Relaxed point defects in Te4Ga4I4SnMg (P3m1)

Each is one defect in a periodic cell, named by the atoms that it adds and removes. Nearby atoms may have rearranged, and its site needn't be the most stable one. Unless it was free, the lattice is the bulk crystal's, which may come from another functional.

One interstitial H atom (Ga36HI36Mg9Sn9Te36, charge +1), loosely relaxed in r2SCAN+rVV10:
127
Lattice="12.4283 0 0 6.2142 10.7632 0 0 0 31.0955" pbc="T T T"
Ga 2.074 1.206 0.641
Ga 6.244 1.184 1.129
Ga 10.365 1.196 1.129
Ga 4.149 4.82 1.129
Ga 8.309 4.799 1.129
Ga 12.463 4.829 1.129
Ga 6.209 8.377 1.129
Ga 10.417 8.379 1.13
Ga 14.53 8.391 1.125
H 2.06 1.239 2.335
Ga 6.257 1.189 3.561
Ga 10.369 1.2 3.561
Ga 4.158 4.83 3.561
Ga 8.317 4.804 3.555
Ga 12.469 4.836 3.561
Ga 6.215 8.38 3.56
Ga 10.427 8.382 3.56
Ga 14.535 8.396 3.558
Ga 2.089 1.213 4.025
Te 4.234 2.45 4.845
Te 8.309 2.412 4.784
Te 6.242 5.994 4.788
Te 10.386 5.999 4.795
Te 14.529 6.015 4.805
Te 8.322 9.495 4.838
Te 12.471 9.581 4.808
Te 16.598 9.587 4.804
Te 12.38 2.468 4.854
Te 6.182 3.569 8.184
Te 10.321 3.57 8.183
Te 14.467 3.568 8.183
Te 8.253 7.15 8.181
Te 12.394 7.155 8.176
Te 16.54 7.155 8.174
Te 10.325 10.744 8.181
Te 14.466 10.743 8.175
Te 18.611 10.743 8.179
Ga 2.039 1.176 9.412
Ga 6.184 1.176 9.41
Ga 10.322 1.176 9.406
Ga 4.111 4.767 9.41
Ga 8.252 4.764 9.416
Ga 12.394 4.767 9.409
Ga 6.181 8.35 9.406
Ga 10.324 8.35 9.408
Ga 14.467 8.351 9.404
Ga 2.037 1.176 11.842
Ga 6.181 1.176 11.84
Ga 10.323 1.176 11.836
Ga 4.11 4.764 11.839
Ga 8.25 4.763 11.845
Ga 12.392 4.762 11.838
Ga 6.18 8.349 11.837
Ga 10.323 8.351 11.837
Ga 14.465 8.352 11.833
Te 6.179 3.566 13.061
Te 10.322 3.566 13.06
Te 14.465 3.568 13.056
Te 8.252 7.155 13.059
Te 12.394 7.154 13.054
Te 16.535 7.155 13.055
Te 10.324 10.741 13.057
Te 14.467 10.742 13.056
Te 18.607 10.74 13.055
I 4.135 2.386 16.486
I 8.279 2.38 16.488
I 12.422 2.385 16.487
I 6.204 5.976 16.49
I 10.352 5.972 16.484
I 14.496 5.974 16.486
I 8.277 9.562 16.487
I 12.422 9.564 16.487
I 16.567 9.563 16.488
Sn 2.072 1.196 18.527
Sn 6.214 1.197 18.528
Sn 10.36 1.196 18.53
Sn 4.143 4.783 18.529
Sn 8.287 4.782 18.524
Sn 12.43 4.784 18.525
Sn 6.216 8.374 18.532
Sn 10.358 8.371 18.523
Sn 14.501 8.373 18.526
I 0.01 0.009 20.57
I 4.151 0.002 20.563
I 8.292 0.005 20.564
I 2.078 3.594 20.564
I 6.222 3.595 20.566
I 10.364 3.597 20.565
I 4.149 7.181 20.564
I 8.296 7.177 20.563
I 12.437 7.181 20.562
I 4.144 2.394 24.077
I 8.29 2.399 24.075
I 12.43 2.392 24.082
I 6.222 5.982 24.074
I 10.361 5.983 24.077
I 14.503 5.982 24.07
I 8.286 9.57 24.081
I 12.431 9.57 24.07
I 16.574 9.57 24.071
Mg 4.152 0.004 25.733
Mg 8.291 0.004 25.729
Mg 12.428 0.001 25.736
Mg 2.078 3.596 25.733
Mg 6.223 3.595 25.734
Mg 10.361 3.594 25.739
Mg 4.148 7.18 25.729
Mg 8.292 7.179 25.739
Mg 12.437 7.183 25.729
I 2.077 1.202 27.428
I 6.227 1.205 27.416
I 10.362 1.2 27.421
I 4.155 4.794 27.417
I 8.296 4.794 27.43
I 12.443 4.798 27.419
I 6.218 8.378 27.422
I 10.372 8.384 27.42
I 14.51 8.38 27.416
Te 4.222 2.442 30.927
Te 12.371 2.467 30.915
Te 8.318 9.486 30.932
Te 8.301 2.403 31.001
Te 6.232 5.99 30.995
Te 10.382 5.996 30.986
Te 14.524 6.005 30.976
Te 12.461 9.579 30.974
Te 16.597 9.586 30.977

One interstitial H atom (Ga36HI36Mg9Sn9Te36, charge -1), loosely relaxed in r2SCAN+rVV10:
127
Lattice="12.4283 0 0 6.2142 10.7632 0 0 0 31.0955" pbc="T T T"
Ga 2.099 1.213 1.127
Ga 6.24 1.21 1.126
Ga 10.383 1.212 1.128
Ga 4.168 4.799 1.125
Ga 8.314 4.802 1.126
Ga 12.456 4.797 1.127
Ga 6.242 8.387 1.128
Ga 10.382 8.389 1.128
Ga 14.526 8.389 1.129
Ga 2.102 1.215 3.557
Ga 6.247 1.218 3.556
Ga 10.388 1.213 3.558
Ga 4.176 4.805 3.556
Ga 8.316 4.8 3.556
Ga 12.459 4.805 3.558
Ga 6.242 8.392 3.558
Ga 10.39 8.39 3.558
Ga 14.528 8.389 3.559
Te 4.173 2.413 4.781
Te 8.319 2.412 4.786
Te 12.458 2.412 4.782
Te 6.248 6 4.783
Te 10.384 5.997 4.783
Te 14.531 5.998 4.785
Te 8.316 9.585 4.781
Te 12.459 9.591 4.785
Te 16.597 9.585 4.788
Te 6.181 3.565 8.187
Te 10.323 3.563 8.168
Te 14.473 3.569 8.19
Te 8.251 7.161 8.171
Te 12.403 7.155 8.173
Te 16.534 7.151 8.186
Te 14.465 10.747 8.187
Te 18.612 10.741 8.191
Te 10.324 10.75 8.19
Ga 2.039 1.18 9.427
Ga 6.181 1.178 9.427
Ga 10.325 1.179 9.416
Ga 4.114 4.763 9.427
Ga 8.259 4.769 9.401
Ga 12.389 4.765 9.403
Ga 6.18 8.347 9.416
Ga 10.328 8.347 9.402
Ga 14.467 8.355 9.418
Ga 10.323 1.172 11.847
Ga 8.265 4.771 11.825
Ga 12.385 4.772 11.828
Ga 10.318 8.339 11.828
Ga 6.181 8.356 11.847
Ga 14.469 8.35 11.849
Ga 2.042 1.174 11.858
Ga 6.176 1.179 11.858
Ga 4.105 4.759 11.858
Te 6.207 3.586 13.05
Te 10.325 3.566 13.055
Te 14.436 3.578 13.053
Te 8.247 7.153 13.061
Te 12.393 7.16 13.06
Te 16.542 7.154 13.069
Te 10.324 10.709 13.053
Te 14.464 10.741 13.07
Te 18.609 10.745 13.073
I 4.126 2.382 16.059
I 10.355 5.978 16.449
I 8.253 2.383 16.533
I 12.448 2.384 16.54
I 6.192 5.946 16.533
I 14.502 5.946 16.534
I 8.29 9.575 16.54
I 12.402 9.583 16.534
I 16.569 9.564 16.476
Sn 10.353 1.193 18.549
Sn 8.291 4.786 18.505
Sn 12.425 4.786 18.514
Sn 6.21 8.369 18.547
Sn 10.359 8.37 18.515
Sn 14.507 8.378 18.539
Sn 2.328 1.342 18.59
Sn 5.942 1.351 18.588
Sn 4.138 4.477 18.59
H 4.142 2.389 18.969
I 0.031 0.021 20.521
I 8.265 0.028 20.527
I 4.155 7.142 20.527
I 10.368 3.592 20.575
I 8.295 7.186 20.572
I 12.447 7.188 20.57
I 6.32 3.649 20.672
I 14.386 3.636 20.691
I 10.346 10.645 20.688
I 4.149 2.397 24.071
I 8.295 2.39 24.08
I 12.425 2.388 24.08
I 6.218 5.99 24.079
I 10.365 5.984 24.072
I 14.506 5.987 24.08
I 8.28 9.567 24.083
I 12.439 9.569 24.081
I 16.575 9.571 24.068
Mg 4.148 0.006 25.728
Mg 8.298 0.002 25.732
Mg 12.427 0.001 25.734
Mg 2.078 3.591 25.727
Mg 6.225 3.596 25.726
Mg 10.365 3.594 25.733
Mg 4.15 7.187 25.731
Mg 8.293 7.182 25.733
Mg 12.436 7.182 25.732
I 2.08 1.203 27.416
I 6.224 1.208 27.41
I 10.366 1.205 27.421
I 4.157 4.791 27.41
I 8.3 4.796 27.414
I 12.443 4.793 27.414
I 6.223 8.381 27.422
I 10.37 8.384 27.417
I 14.51 8.379 27.418
Te 4.17 2.407 30.991
Te 8.312 2.411 30.994
Te 12.456 2.405 30.992
Te 6.242 5.996 30.993
Te 10.387 5.998 30.994
Te 14.525 5.999 30.995
Te 8.311 9.587 30.992
Te 12.455 9.582 30.993
Te 16.6 9.584 30.996

One interstitial H atom (Ga36HI36Mg9Sn9Te36, atomic moments summing to 0.6 μB), loosely relaxed in r2SCAN+rVV10:
127
Lattice="12.4283 0 0 6.2142 10.7632 0 0 0 31.0955" pbc="T T T"
Ga 2.068 1.196 0.635
Ga 6.21 1.217 1.129
Ga 10.389 1.218 1.126
Ga 4.154 4.77 1.129
Ga 8.318 4.806 1.126
Ga 12.466 4.777 1.124
Ga 6.248 8.392 1.125
Ga 10.372 8.409 1.125
Ga 14.528 8.391 1.129
H 2.076 1.211 2.309
Ga 6.22 1.226 3.568
Ga 10.4 1.222 3.566
Ga 4.168 4.778 3.569
Ga 8.318 4.805 3.555
Ga 12.468 4.782 3.57
Ga 6.255 8.402 3.566
Ga 10.375 8.411 3.569
Ga 14.529 8.39 3.559
Ga 2.083 1.207 4.029
Te 8.312 2.407 4.768
Te 6.239 6.001 4.769
Te 10.39 6.002 4.774
Te 14.536 5.999 4.789
Te 12.462 9.595 4.786
Te 16.599 9.588 4.78
Te 4.256 2.46 4.935
Te 12.349 2.469 4.944
Te 8.311 9.466 4.941
Te 6.2 3.579 8.2
Te 10.306 3.579 8.195
Te 14.466 3.574 8.191
Te 8.255 7.139 8.198
Te 12.395 7.152 8.184
Te 16.538 7.153 8.18
Te 10.325 10.741 8.192
Te 14.467 10.75 8.179
Te 18.608 10.74 8.189
Ga 2.037 1.179 9.41
Ga 6.183 1.18 9.41
Ga 10.323 1.181 9.409
Ga 4.115 4.764 9.411
Ga 12.387 4.763 9.413
Ga 6.182 8.346 9.411
Ga 10.323 8.346 9.413
Ga 14.467 8.355 9.403
Ga 8.255 4.766 9.451
Ga 2.038 1.173 11.842
Ga 6.182 1.178 11.842
Ga 10.324 1.171 11.841
Ga 4.106 4.766 11.844
Ga 12.397 4.768 11.845
Ga 6.179 8.357 11.842
Ga 10.322 8.352 11.845
Ga 14.471 8.351 11.836
Ga 8.253 4.765 11.877
Te 6.169 3.565 13.075
Te 10.335 3.559 13.07
Te 14.465 3.563 13.063
Te 8.248 7.167 13.075
Te 12.398 7.161 13.063
Te 16.539 7.156 13.065
Te 10.325 10.745 13.062
Te 14.465 10.74 13.063
Te 18.611 10.746 13.068
I 4.129 2.386 16.478
I 8.282 2.376 16.473
I 12.426 2.382 16.477
I 6.203 5.982 16.473
I 10.353 5.98 16.473
I 14.496 5.975 16.474
I 8.276 9.565 16.479
I 12.422 9.564 16.474
I 16.569 9.563 16.471
Sn 2.071 1.196 18.518
Sn 6.213 1.197 18.517
Sn 10.361 1.195 18.518
Sn 4.142 4.785 18.519
Sn 8.287 4.784 18.513
Sn 12.43 4.784 18.513
Sn 6.215 8.376 18.522
Sn 10.358 8.373 18.513
Sn 14.502 8.373 18.514
I 4.146 0 20.548
I 8.293 0.005 20.549
I 4.149 7.183 20.55
I 8.294 7.182 20.549
I 12.436 7.182 20.547
I 0.01 0.013 20.557
I 2.074 3.589 20.552
I 6.222 3.595 20.551
I 10.366 3.594 20.552
I 4.147 2.395 24.072
I 8.289 2.398 24.069
I 12.43 2.394 24.074
I 6.221 5.981 24.069
I 10.363 5.983 24.072
I 14.506 5.982 24.06
I 8.287 9.569 24.075
I 12.431 9.569 24.06
I 16.575 9.571 24.064
Mg 0 0.001 25.741
Mg 4.155 0.003 25.738
Mg 8.29 0.001 25.733
Mg 2.079 3.599 25.738
Mg 6.224 3.595 25.743
Mg 10.361 3.595 25.747
Mg 4.146 7.181 25.733
Mg 8.293 7.179 25.747
Mg 12.442 7.183 25.732
I 2.081 1.204 27.417
I 6.232 1.203 27.41
I 10.358 1.196 27.411
I 4.155 4.8 27.41
I 8.297 4.795 27.428
I 12.445 4.803 27.41
I 6.214 8.377 27.412
I 10.381 8.38 27.411
I 14.511 8.38 27.416
Te 12.314 2.476 30.839
Te 8.303 9.431 30.84
Te 4.268 2.464 30.859
Te 8.298 2.4 31.028
Te 6.223 5.989 31.027
Te 10.399 6.006 31.014
Te 14.531 5.998 31.004
Te 12.458 9.59 31.004
Te 16.6 9.587 31.006
